Relaxed structures from a DFT study of Co at the coincidence interface of Cu(111) with C-terminated 3C-SiC(-1-1-1)

They can include metastable forms and reference structures, such as a clean host or a free molecule. Learned potentials proposed many of the starting structures, and made any amorphous part.

A periodic cell (C36CoCu90Si36, net moment 2 μB), relaxed in r2SCAN with the first 31 atoms held:
163
Lattice="8.8487 2.1895 0 -6.3205 6.5684 0 0 0 24.6943" pbc="T T T"
C 0.001 0.001 20.831
C 5.888 1.471 20.833
C -2.095 2.19 20.832
C 0.859 2.926 20.833
C 3.794 3.65 20.831
C -1.263 5.11 20.837
C 1.683 5.849 20.832
C 4.634 6.554 20.833
C -3.376 7.291 20.832
Si -0.4 1.711 21.481
Si 2.542 2.426 21.503
Si 5.48 3.178 21.503
Si -2.523 3.886 21.495
Si 0.427 4.63 21.495
Si 3.36 5.346 21.503
Si -4.638 6.063 21.481
Si -1.692 6.813 21.495
Si 1.25 7.556 21.481
Cu 0.001 0.001 23.526
Cu -1.202 2.199 23.702
Cu 1.297 2.203 23.661
Cu 3.759 2.185 23.695
Cu 6.296 2.212 23.661
Cu 2.542 4.413 23.695
Cu 5.08 4.353 23.695
Cu -3.814 6.512 23.702
Cu 3.789 6.536 23.661
Cu 1.228 6.618 23.702
Cu -2.509 4.327 23.794
Cu 0.038 4.422 23.794
Cu -1.317 6.581 23.794
Cu 2.541 1.449 1.091
Cu 0.019 1.454 1.053
Cu 5.06 1.483 1.112
Cu -1.249 3.648 1.122
Cu 1.284 3.638 1.111
Cu 3.794 3.652 1.111
Cu 6.328 3.667 1.092
Cu -5.069 5.829 1.053
Cu -2.534 5.83 1.122
Cu 2.514 5.838 1.091
Cu 5.039 5.832 1.112
Cu -0.002 5.853 1.122
Cu 1.263 8.049 1.053
Cu 1.271 0.724 3.135
Cu 7.596 2.925 3.135
Cu 2.528 7.303 3.136
Cu -2.526 2.925 3.167
Cu 0.014 2.91 3.156
Cu 2.542 2.91 3.165
Cu 5.068 2.935 3.166
Cu -3.799 5.109 3.158
Cu -1.257 5.11 3.172
Cu 1.269 5.105 3.166
Cu 3.784 5.11 3.167
Cu -2.516 7.302 3.166
Cu 0.011 7.313 3.157
Cu 0.01 0.002 5.206
Cu -1.257 2.19 5.217
Cu 1.278 2.182 5.219
Cu 3.814 2.191 5.226
Cu 6.336 2.198 5.217
Cu -2.525 4.386 5.221
Cu 0.007 4.371 5.223
Cu 2.534 4.37 5.228
Cu 5.059 4.389 5.226
Cu -3.781 6.572 5.216
Cu -1.246 6.57 5.221
Cu 1.276 6.568 5.217
Cu 3.792 6.572 5.219
Cu 0.007 1.458 7.272
Cu 2.553 1.466 7.282
Cu 5.085 1.461 7.287
Cu 1.271 3.636 7.287
Cu 3.805 3.649 7.293
Cu -1.266 3.651 7.285
Cu 6.323 3.657 7.284
Cu -5.043 5.847 7.271
Cu 0.022 5.826 7.284
Cu 2.541 5.827 7.282
Cu -2.507 5.852 7.284
Cu 5.06 5.852 7.287
Cu 1.284 8.026 7.272
Cu 1.277 0.748 9.335
Cu -0.023 2.909 9.339
Cu 7.589 2.911 9.335
Cu -3.765 5.152 9.339
Cu 0.049 7.272 9.339
Cu 2.562 7.294 9.335
Cu -2.548 2.939 9.358
Cu 2.546 2.917 9.36
Cu 5.075 2.923 9.36
Cu -1.245 5.112 9.353
Cu 1.287 5.07 9.357
Cu 3.808 5.11 9.36
Cu -2.478 7.324 9.358
Cu -1.363 2.15 11.382
Cu 6.324 2.07 11.38
Cu 1.18 2.264 11.381
Cu -2.499 4.441 11.434
Cu -0.034 4.361 11.435
Cu -1.201 6.537 11.437
Cu 1.376 6.49 11.38
Co -6.306 6.57 11.379
Cu 3.924 6.621 11.38
Cu -3.756 6.694 11.382
Cu 3.789 2.214 11.478
Cu 2.575 4.388 11.475
Cu 5.069 4.357 11.478
C 3.796 3.651 13.235
C -1.26 5.111 13.23
C 0.004 0.002 13.331
C 2.962 0.748 13.285
C 0.833 2.927 13.284
C -4.198 4.39 13.287
C 6.727 4.381 13.282
C 1.699 5.825 13.285
C -0.415 8.015 13.284
Si -0.429 1.71 13.88
Si 2.522 2.444 13.875
Si 5.479 3.152 13.874
Si -2.522 3.893 13.892
Si 0.425 4.628 13.893
Si 3.387 5.358 13.875
Si -4.622 6.092 13.881
Si -1.684 6.812 13.892
Si 1.27 7.532 13.88
C -0.424 1.708 15.79
C 2.531 2.44 15.782
C 5.476 3.162 15.782
C -2.522 3.898 15.792
C 0.419 4.626 15.792
C 3.379 5.351 15.783
C -4.627 6.087 15.791
C -1.681 6.809 15.792
C 1.267 7.537 15.791
Si 1.265 1.221 16.408
Si 4.213 1.947 16.41
Si 7.164 2.675 16.408
Si -0.84 3.408 16.42
Si 2.11 4.141 16.411
Si 5.062 4.865 16.41
Si -2.947 5.597 16.42
Si 0.003 6.327 16.42
Si 2.955 7.057 16.408
C 1.266 1.219 18.306
C 4.211 1.946 18.308
C 7.164 2.677 18.306
C -0.837 3.409 18.314
C 2.11 4.142 18.308
C 5.062 4.864 18.308
C -2.948 5.593 18.314
C -0.001 6.329 18.314
C 2.953 7.056 18.306
Si 0.002 0.001 18.927
Si 5.897 1.465 18.936
Si -2.099 2.191 18.936
Si 0.851 2.922 18.936
Si 3.794 3.65 18.936
Si -1.262 5.11 18.945
Si 1.685 5.845 18.936
Si 4.635 6.564 18.936
Si -3.372 7.295 18.936

A periodic cell (C36CoCu90Si36, net moment 1.9 μB), relaxed in r2SCAN with the first 31 atoms held:
163
Lattice="8.8487 2.1895 0 -6.3205 6.5684 0 0 0 24.6943" pbc="T T T"
C 0.001 0.001 20.831
C 5.888 1.471 20.833
C -2.095 2.19 20.832
C 0.859 2.926 20.833
C 3.794 3.65 20.831
C -1.263 5.11 20.837
C 1.683 5.849 20.832
C 4.634 6.554 20.833
C -3.376 7.291 20.832
Si -0.4 1.711 21.481
Si 2.542 2.426 21.503
Si 5.48 3.178 21.503
Si -2.523 3.886 21.495
Si 0.427 4.63 21.495
Si 3.36 5.346 21.503
Si -4.638 6.063 21.481
Si -1.692 6.813 21.495
Si 1.25 7.556 21.481
Cu 0.001 0.001 23.526
Cu -1.202 2.199 23.702
Cu 1.297 2.203 23.661
Cu 3.759 2.185 23.695
Cu 6.296 2.212 23.661
Cu 2.542 4.413 23.695
Cu 5.08 4.353 23.695
Cu -3.814 6.512 23.702
Cu 3.789 6.536 23.661
Cu 1.228 6.618 23.702
Cu -2.509 4.327 23.794
Cu 0.038 4.422 23.794
Cu -1.317 6.581 23.794
Cu 0.02 1.458 1.052
Cu 2.542 1.453 1.091
Cu 5.062 1.487 1.112
Cu 1.285 3.642 1.111
Cu -1.248 3.652 1.121
Cu 3.796 3.655 1.11
Cu 6.329 3.67 1.091
Cu -5.068 5.833 1.053
Cu -2.534 5.834 1.122
Cu 2.515 5.841 1.091
Cu 5.04 5.836 1.113
Cu -0.001 5.857 1.121
Cu 1.265 8.052 1.052
Cu 1.273 0.731 3.134
Cu 7.599 2.932 3.133
Cu 2.53 7.31 3.135
Cu -2.524 2.931 3.166
Cu 0.016 2.918 3.156
Cu 2.545 2.918 3.165
Cu 5.07 2.942 3.165
Cu -3.797 5.115 3.159
Cu -1.256 5.117 3.172
Cu 1.271 5.112 3.166
Cu 3.786 5.116 3.167
Cu -2.514 7.309 3.165
Cu 0.014 7.319 3.157
Cu 0.013 0.011 5.205
Cu -1.254 2.2 5.215
Cu 1.28 2.193 5.217
Cu 3.816 2.202 5.224
Cu 6.339 2.209 5.214
Cu -2.522 4.394 5.222
Cu 0.01 4.382 5.224
Cu 2.536 4.381 5.23
Cu 5.061 4.398 5.227
Cu -3.778 6.582 5.214
Cu -1.243 6.58 5.22
Cu 1.279 6.577 5.218
Cu 3.795 6.581 5.22
Cu 0.01 1.472 7.27
Cu 2.553 1.48 7.279
Cu 5.089 1.475 7.283
Cu -1.26 3.662 7.287
Cu 1.273 3.653 7.287
Cu 3.809 3.66 7.295
Cu 6.33 3.67 7.283
Cu 0.021 5.843 7.287
Cu 2.544 5.841 7.284
Cu -5.037 5.861 7.27
Cu -2.505 5.861 7.284
Cu 5.063 5.861 7.288
Cu 1.289 8.039 7.269
Cu 1.282 0.759 9.337
Cu -0.015 2.924 9.343
Cu 7.595 2.928 9.336
Cu -3.766 5.16 9.342
Co -2.481 7.34 9.35
Cu 0.05 7.296 9.341
Cu 2.562 7.308 9.335
Cu 2.545 2.934 9.359
Cu 5.083 2.944 9.36
Cu -2.54 2.953 9.36
Cu -1.241 5.129 9.356
Cu 1.288 5.091 9.359
Cu 3.809 5.126 9.364
Cu 0.018 0.015 11.351
Cu 6.33 2.099 11.389
Cu -1.355 2.172 11.384
Cu 1.194 2.27 11.385
Cu -0.032 4.368 11.439
Cu -2.499 4.469 11.434
Cu 1.374 6.506 11.383
Cu -1.192 6.562 11.441
Cu 3.919 6.633 11.387
Cu -3.743 6.709 11.388
Cu 3.792 2.244 11.47
Cu 2.574 4.409 11.479
Cu 5.077 4.378 11.486
C 3.795 3.648 13.234
C -1.26 5.11 13.231
C 2.958 0.744 13.293
C 0.828 2.926 13.283
C -4.197 4.389 13.287
C 6.726 4.377 13.281
C 1.698 5.823 13.284
C -6.318 6.567 13.332
C -0.416 8.009 13.281
Si -0.429 1.699 13.878
Si 2.519 2.441 13.874
Si 5.478 3.147 13.873
Si -2.522 3.891 13.89
Si 0.424 4.626 13.893
Si 3.386 5.357 13.874
Si -4.632 6.09 13.883
Si -1.687 6.809 13.893
Si 1.274 7.534 13.88
C -0.426 1.707 15.791
C 2.529 2.439 15.782
C 5.475 3.159 15.781
C -2.522 3.896 15.79
C 0.418 4.624 15.792
C 3.378 5.35 15.782
C -4.628 6.085 15.794
C -1.682 6.807 15.793
C 1.266 7.534 15.792
Si 1.263 1.219 16.408
Si 4.212 1.945 16.41
Si 7.164 2.673 16.407
Si -0.841 3.406 16.419
Si 2.109 4.14 16.41
Si 5.061 4.863 16.409
Si -2.948 5.595 16.42
Si 0.002 6.326 16.42
Si 2.954 7.056 16.408
C 1.266 1.218 18.307
C 4.21 1.945 18.308
C 7.164 2.676 18.306
C -0.837 3.408 18.314
C 2.11 4.141 18.308
C 5.062 4.862 18.307
C -2.948 5.591 18.314
C -0.002 6.328 18.314
C 2.952 7.054 18.307
Si 0.002 0 18.926
Si 5.896 1.464 18.936
Si -2.099 2.19 18.936
Si 0.85 2.921 18.936
Si 3.794 3.65 18.935
Si -1.262 5.109 18.944
Si 1.684 5.844 18.936
Si 4.635 6.563 18.936
Si -3.373 7.294 18.936

A slab (C36CoCu91Si36, net moment 8.6 μB), relaxed in r2SCAN with the first 31 atoms held:
164
Lattice="8.8487 2.1895 0 -6.3205 6.5684 0 0 0 35.66" pbc="T T F"
C 0.001 0 13.914
C 5.888 1.47 13.917
C -2.095 2.189 13.915
C 0.859 2.925 13.917
C 3.794 3.649 13.915
C -1.263 5.109 13.92
C 1.683 5.848 13.915
C 4.634 6.553 13.917
C -3.376 7.29 13.915
Si -0.4 1.71 14.564
Si 2.542 2.425 14.586
Si 5.479 3.177 14.586
Si -2.523 3.885 14.578
Si 0.427 4.629 14.578
Si 3.36 5.345 14.586
Si -4.638 6.062 14.564
Si -1.692 6.812 14.578
Si 1.25 7.555 14.564
Cu 0.001 0 16.609
Cu 1.297 2.202 16.744
Cu 6.296 2.211 16.744
Cu 3.789 6.535 16.744
Cu -1.202 2.198 16.786
Cu 3.759 2.184 16.779
Cu 2.542 4.412 16.779
Cu 5.08 4.352 16.779
Cu -3.814 6.511 16.786
Cu 1.227 6.617 16.786
Cu -2.509 4.326 16.877
Cu 0.038 4.421 16.877
Cu -1.317 6.58 16.877
Co -0.841 3.407 5.167
C -2.059 2.234 6.341
C 0.783 2.938 6.342
C -1.247 5.047 6.342
C 0 0.008 6.546
C 3.793 3.651 6.478
C -4.203 4.377 6.546
C 1.682 5.833 6.546
C -3.371 7.297 6.479
C -0.418 8.027 6.479
Si 2.474 2.449 6.848
Si 5.521 3.202 6.848
Si -1.67 6.756 6.849
Si 3.374 5.349 6.947
Si -4.63 6.084 6.947
Si 1.262 7.542 6.947
Si -0.422 1.714 7.004
Si -2.515 3.889 7.005
Si 0.415 4.615 7.005
C 2.518 2.437 8.831
C 5.488 3.17 8.831
C -1.682 6.8 8.831
C -0.42 1.706 8.909
C -2.523 3.891 8.91
C 0.422 4.622 8.909
C 3.375 5.35 8.892
C -4.631 6.084 8.892
C 1.263 7.542 8.891
Si 4.214 1.946 9.429
Si 1.27 1.224 9.488
Si 7.158 2.681 9.488
Si -0.839 3.407 9.521
Si 2.108 4.129 9.49
Si 5.064 4.857 9.49
Si -2.941 5.598 9.491
Si -0.008 6.326 9.491
Si 2.951 7.055 9.493
C 1.27 1.218 11.393
C 4.212 1.945 11.363
C 7.161 2.677 11.393
C -0.836 3.407 11.413
C 2.112 4.136 11.396
C 5.061 4.859 11.396
C -2.947 5.595 11.396
C -0.005 6.331 11.396
C 2.951 7.055 11.395
Si 0.001 0.002 12.005
Si 5.892 1.466 12.009
Si -2.101 2.189 12.019
Si 0.852 2.92 12.02
Si 3.795 3.644 12.01
Si -1.263 5.111 12.025
Si 1.682 5.842 12.013
Si 4.636 6.563 12.013
Si -3.367 7.297 12.009
Cu 0.017 1.449 18.831
Cu -5.07 5.824 18.831
Cu 1.263 8.043 18.832
Cu 2.538 1.444 18.87
Cu 5.059 1.476 18.89
Cu -1.25 3.642 18.9
Cu 1.282 3.634 18.89
Cu 3.793 3.645 18.888
Cu 6.325 3.659 18.87
Cu -2.536 5.824 18.9
Cu -0.003 5.848 18.901
Cu 2.515 5.833 18.87
Cu 5.038 5.826 18.889
Cu 1.261 0.716 20.915
Cu -2.532 2.913 20.944
Cu 0.008 2.902 20.936
Cu 2.534 2.902 20.944
Cu 5.059 2.921 20.945
Cu 7.588 2.915 20.916
Cu -3.807 5.098 20.936
Cu 1.263 5.098 20.945
Cu 3.78 5.098 20.944
Cu -2.527 7.291 20.945
Cu 0.002 7.302 20.939
Cu 2.52 7.294 20.916
Cu -1.266 5.1 20.952
Cu -1.268 2.175 22.996
Cu 1.261 2.169 22.997
Cu 3.792 2.175 23.005
Cu 6.32 2.181 22.998
Cu -2.539 4.368 23.001
Cu -0.006 4.362 23.001
Cu 2.519 4.36 23.005
Cu 5.048 4.369 23.005
Cu -3.801 6.554 22.996
Cu -1.267 6.558 23.001
Cu 1.259 6.556 22.997
Cu 3.779 6.555 22.997
Cu 2.522 8.744 22.991
Cu -0.008 1.444 25.063
Cu 2.521 1.444 25.065
Cu 5.051 1.445 25.066
Cu -1.275 3.634 25.064
Cu 1.253 3.631 25.065
Cu 3.783 3.634 25.066
Cu 6.312 3.636 25.064
Cu -5.066 5.824 25.063
Cu -2.537 5.826 25.065
Cu -0.008 5.823 25.064
Cu 2.517 5.823 25.064
Cu 5.045 5.827 25.064
Cu 1.256 8.014 25.063
Cu 1.253 0.707 27.12
Cu -2.543 2.898 27.121
Cu -0.015 2.895 27.122
Cu 2.515 2.897 27.122
Cu 5.044 2.897 27.121
Cu 7.572 2.897 27.12
Cu -3.804 5.088 27.122
Cu -1.276 5.086 27.123
Cu 1.251 5.085 27.122
Cu 3.78 5.088 27.121
Cu -2.538 7.277 27.122
Cu -0.01 7.275 27.122
Cu 2.516 7.276 27.121
Cu -1.279 2.165 29.163
Cu 1.25 2.166 29.163
Cu 3.779 2.166 29.163
Cu 6.307 2.164 29.163
Cu -2.541 4.355 29.165
Cu -0.013 4.354 29.165
Cu 2.515 4.355 29.164
Cu 5.043 4.354 29.163
Cu -3.804 6.545 29.164
Cu -1.276 6.543 29.165
Cu 1.252 6.543 29.164
Cu 3.78 6.545 29.163
Cu 2.516 8.734 29.163

A slab (C36CoCu90Si36, net moment 10.8 μB), relaxed in r2SCAN with the first 31 atoms held:
163
Lattice="8.8487 2.1895 0 -6.3205 6.5684 0 0 0 35.66" pbc="T T F"
C 0.001 0 13.914
C 5.888 1.47 13.917
C -2.095 2.189 13.915
C 0.859 2.925 13.917
C 3.794 3.649 13.915
C -1.263 5.109 13.92
C 1.683 5.848 13.915
C 4.634 6.553 13.917
C -3.376 7.29 13.915
Si -0.4 1.71 14.564
Si 2.542 2.425 14.586
Si 5.479 3.177 14.586
Si -2.523 3.885 14.578
Si 0.427 4.629 14.578
Si 3.36 5.345 14.586
Si -4.638 6.062 14.564
Si -1.692 6.812 14.578
Si 1.25 7.555 14.564
Cu 0.001 0 16.609
Cu 1.297 2.202 16.744
Cu 6.296 2.211 16.744
Cu 3.789 6.535 16.744
Cu -1.202 2.198 16.786
Cu 3.759 2.184 16.779
Cu 2.542 4.412 16.779
Cu 5.08 4.352 16.779
Cu -3.814 6.511 16.786
Cu 1.227 6.617 16.786
Cu -2.509 4.326 16.877
Cu 0.038 4.421 16.877
Cu -1.317 6.58 16.877
C 0.002 0 6.5
C 2.951 0.73 6.5
C 5.9 1.459 6.5
C -2.105 2.189 6.5
C 0.844 2.92 6.5
C 3.794 3.649 6.5
C -4.212 4.379 6.5
C -1.262 5.109 6.501
C 1.687 5.839 6.5
Si -0.42 1.703 6.936
Si 2.53 2.433 6.936
Si 5.479 3.162 6.936
Si -2.526 3.892 6.937
Si 0.423 4.623 6.937
Si 3.373 5.352 6.936
Si -4.633 6.082 6.936
Si -1.684 6.812 6.937
Si 1.266 7.542 6.936
C -0.42 1.704 8.88
C 2.529 2.434 8.88
C 5.479 3.162 8.88
C -2.526 3.892 8.881
C 0.423 4.624 8.881
C 3.374 5.352 8.88
C -4.633 6.082 8.88
C -1.685 6.812 8.881
C 1.265 7.542 8.88
Si 1.266 1.217 9.495
Si 4.213 1.946 9.497
Si 7.165 2.676 9.495
Si -0.84 3.407 9.497
Si 2.109 4.138 9.496
Si 5.059 4.865 9.497
Si -2.948 5.594 9.497
Si 0 6.327 9.497
Si 2.951 7.055 9.495
C 1.266 1.216 11.39
C 4.211 1.946 11.393
C 7.165 2.676 11.39
C -0.837 3.407 11.393
C 2.11 4.14 11.393
C 5.06 4.863 11.393
C -2.949 5.591 11.393
C -0.001 6.329 11.393
C 2.951 7.055 11.39
Si 0.002 0 12.016
Si 5.897 1.464 12.023
Si -2.1 2.19 12.023
Si 0.85 2.92 12.023
Si 3.794 3.649 12.023
Si -1.262 5.109 12.028
Si 1.684 5.843 12.022
Si 4.634 6.563 12.023
Si -3.372 7.293 12.023
Cu 0.017 1.448 18.832
Cu -5.072 5.824 18.832
Cu 1.262 8.043 18.833
Cu 2.538 1.442 18.87
Cu 5.058 1.476 18.89
Cu -1.251 3.642 18.9
Cu 1.282 3.632 18.889
Cu 3.792 3.645 18.888
Cu 6.325 3.659 18.87
Cu -2.537 5.823 18.9
Cu -0.005 5.847 18.901
Cu 2.513 5.832 18.87
Cu 5.037 5.826 18.888
Cu 1.26 0.714 20.916
Cu -2.534 2.913 20.944
Cu 0.006 2.901 20.937
Cu 2.533 2.901 20.945
Cu 5.057 2.92 20.946
Cu 7.587 2.913 20.918
Cu -3.809 5.097 20.936
Cu 1.261 5.096 20.945
Cu 3.779 5.097 20.944
Cu -2.528 7.289 20.945
Cu 0 7.3 20.94
Cu 2.519 7.292 20.917
Cu -1.267 5.099 20.953
Cu -1.271 2.173 22.996
Cu 1.259 2.168 22.997
Cu 3.79 2.173 23.006
Cu 6.317 2.18 22.998
Cu -2.541 4.366 23
Cu -0.008 4.36 23.001
Cu 2.518 4.359 23.004
Cu 5.047 4.367 23.005
Cu -3.802 6.553 22.997
Cu -1.268 6.555 23.002
Cu 1.256 6.554 22.997
Cu 3.777 6.553 22.997
Cu 2.52 8.742 22.991
Cu -0.011 1.441 25.064
Cu 2.516 1.443 25.067
Cu 5.048 1.443 25.065
Cu -1.277 3.631 25.066
Cu 1.25 3.628 25.067
Cu 3.781 3.632 25.066
Cu 6.311 3.634 25.066
Cu -5.069 5.821 25.061
Cu -2.54 5.824 25.064
Cu -0.011 5.818 25.067
Cu 2.515 5.82 25.062
Cu 5.043 5.824 25.063
Cu 1.253 8.01 25.062
Cu 1.252 0.703 27.122
Cu -2.548 2.894 27.123
Co -0.018 2.893 27.14
Cu 2.515 2.895 27.125
Cu 5.041 2.894 27.122
Cu 7.568 2.892 27.123
Cu -3.808 5.087 27.12
Cu -1.281 5.085 27.126
Cu 1.249 5.084 27.125
Cu 3.777 5.086 27.119
Cu -2.541 7.275 27.123
Cu -0.014 7.273 27.123
Cu 2.513 7.272 27.119
Cu -1.285 2.16 29.171
Cu 1.251 2.162 29.171
Cu 3.779 2.163 29.168
Cu 6.303 2.16 29.167
Cu -2.546 4.353 29.164
Cu -0.017 4.357 29.173
Cu 2.514 4.354 29.163
Cu 5.037 4.351 29.165
Cu -3.805 6.542 29.166
Cu -1.28 6.544 29.169
Cu 1.25 6.543 29.166
Cu 3.777 6.543 29.162
Cu 2.513 8.73 29.161

A slab (C36CoCu90Si36, net moment 10.7 μB), relaxed in r2SCAN with the first 31 atoms held:
163
Lattice="8.8487 2.1895 0 -6.3205 6.5684 0 0 0 35.66" pbc="T T F"
C 0.001 0 13.914
C 5.888 1.47 13.917
C -2.095 2.189 13.915
C 0.859 2.925 13.917
C 3.794 3.649 13.915
C -1.263 5.109 13.92
C 1.683 5.848 13.915
C 4.634 6.553 13.917
C -3.376 7.29 13.915
Si -0.4 1.71 14.564
Si 2.542 2.425 14.586
Si 5.479 3.177 14.586
Si -2.523 3.885 14.578
Si 0.427 4.629 14.578
Si 3.36 5.345 14.586
Si -4.638 6.062 14.564
Si -1.692 6.812 14.578
Si 1.25 7.555 14.564
Cu 0.001 0 16.609
Cu 1.297 2.202 16.744
Cu 6.296 2.211 16.744
Cu 3.789 6.535 16.744
Cu -1.202 2.198 16.786
Cu 3.759 2.184 16.779
Cu 2.542 4.412 16.779
Cu 5.08 4.352 16.779
Cu -3.814 6.511 16.786
Cu 1.227 6.617 16.786
Cu -2.509 4.326 16.877
Cu 0.038 4.421 16.877
Cu -1.317 6.58 16.877
C 0.002 0 6.5
C 2.951 0.73 6.5
C 5.9 1.459 6.5
C -2.105 2.189 6.5
C 0.844 2.92 6.5
C 3.794 3.649 6.5
C -4.211 4.379 6.5
C -1.262 5.109 6.501
C 1.688 5.839 6.5
Si -0.42 1.703 6.936
Si 2.53 2.433 6.936
Si 5.479 3.162 6.936
Si -2.526 3.892 6.937
Si 0.423 4.623 6.937
Si 3.373 5.352 6.936
Si -4.633 6.082 6.936
Si -1.684 6.812 6.937
Si 1.266 7.542 6.936
C -0.42 1.703 8.88
C 2.529 2.434 8.88
C 5.479 3.162 8.88
C -2.526 3.892 8.881
C 0.423 4.624 8.881
C 3.374 5.352 8.88
C -4.633 6.082 8.88
C -1.685 6.812 8.881
C 1.266 7.542 8.88
Si 1.266 1.217 9.495
Si 4.214 1.946 9.496
Si 7.165 2.676 9.495
Si -0.839 3.407 9.497
Si 2.109 4.137 9.496
Si 5.059 4.865 9.496
Si -2.948 5.594 9.497
Si 0 6.326 9.497
Si 2.951 7.055 9.495
C 1.266 1.216 11.39
C 4.212 1.946 11.392
C 7.165 2.676 11.39
C -0.837 3.407 11.393
C 2.11 4.139 11.393
C 5.061 4.863 11.392
C -2.949 5.591 11.393
C -0.001 6.329 11.393
C 2.951 7.055 11.39
Si 0.002 0 12.015
Si 5.897 1.464 12.023
Si -2.099 2.19 12.022
Si 0.85 2.92 12.023
Si 3.794 3.649 12.023
Si -1.262 5.109 12.028
Si 1.684 5.843 12.022
Si 4.634 6.563 12.023
Si -3.372 7.293 12.022
Cu 0.017 1.449 18.832
Cu -5.07 5.824 18.833
Cu 1.262 8.043 18.833
Cu 2.539 1.443 18.871
Cu 5.059 1.477 18.89
Cu -1.25 3.642 18.9
Cu 1.282 3.633 18.89
Cu 3.793 3.645 18.888
Cu 6.326 3.66 18.87
Cu -2.536 5.824 18.899
Cu -0.004 5.848 18.901
Cu 2.514 5.833 18.87
Cu 5.038 5.826 18.889
Cu 1.26 0.716 20.917
Cu -2.533 2.914 20.944
Cu 0.007 2.903 20.937
Cu 2.534 2.902 20.945
Cu 5.059 2.922 20.946
Cu 7.588 2.915 20.918
Cu -3.806 5.099 20.936
Cu 1.262 5.097 20.946
Cu 3.78 5.099 20.945
Cu -2.527 7.291 20.945
Cu 0.001 7.302 20.941
Cu 2.52 7.293 20.917
Cu -1.266 5.101 20.953
Cu -1.269 2.175 22.996
Cu 1.26 2.17 22.998
Cu 3.792 2.175 23.006
Cu 6.319 2.182 23
Cu -2.539 4.368 23.002
Cu -0.007 4.362 23.001
Cu 2.519 4.36 23.006
Cu 5.048 4.369 23.006
Cu -3.801 6.555 22.996
Cu -1.267 6.558 23.003
Cu 1.258 6.556 22.997
Cu 3.78 6.556 22.996
Cu 2.521 8.742 22.991
Cu -0.01 1.438 25.06
Cu 2.52 1.444 25.065
Cu 5.05 1.445 25.07
Cu -1.275 3.632 25.063
Cu 1.251 3.631 25.066
Cu 3.783 3.634 25.068
Cu 6.312 3.636 25.068
Cu -5.066 5.823 25.062
Cu -2.538 5.826 25.066
Cu -0.008 5.823 25.064
Cu 2.521 5.825 25.061
Cu 5.046 5.827 25.066
Cu 1.254 8.011 25.066
Cu 1.252 0.705 27.12
Cu -2.542 2.902 27.127
Cu -0.016 2.885 27.116
Cu 2.512 2.899 27.121
Cu 5.043 2.9 27.125
Cu 7.568 2.895 27.123
Cu -3.806 5.089 27.125
Cu -1.275 5.085 27.121
Cu 1.259 5.09 27.116
Cu 3.782 5.089 27.121
Cu -2.541 7.278 27.125
Cu -0.014 7.272 27.129
Cu 2.515 7.278 27.122
Co -0.015 4.356 29.132
Cu -1.274 2.169 29.171
Cu 1.262 2.164 29.167
Cu 3.78 2.169 29.166
Cu 6.305 2.162 29.166
Cu -2.556 4.361 29.174
Cu 2.525 4.352 29.168
Cu 5.05 4.357 29.166
Cu -3.811 6.545 29.166
Cu -1.293 6.549 29.175
Cu 1.245 6.541 29.172
Cu 3.767 6.544 29.166
Cu 2.513 8.74 29.165
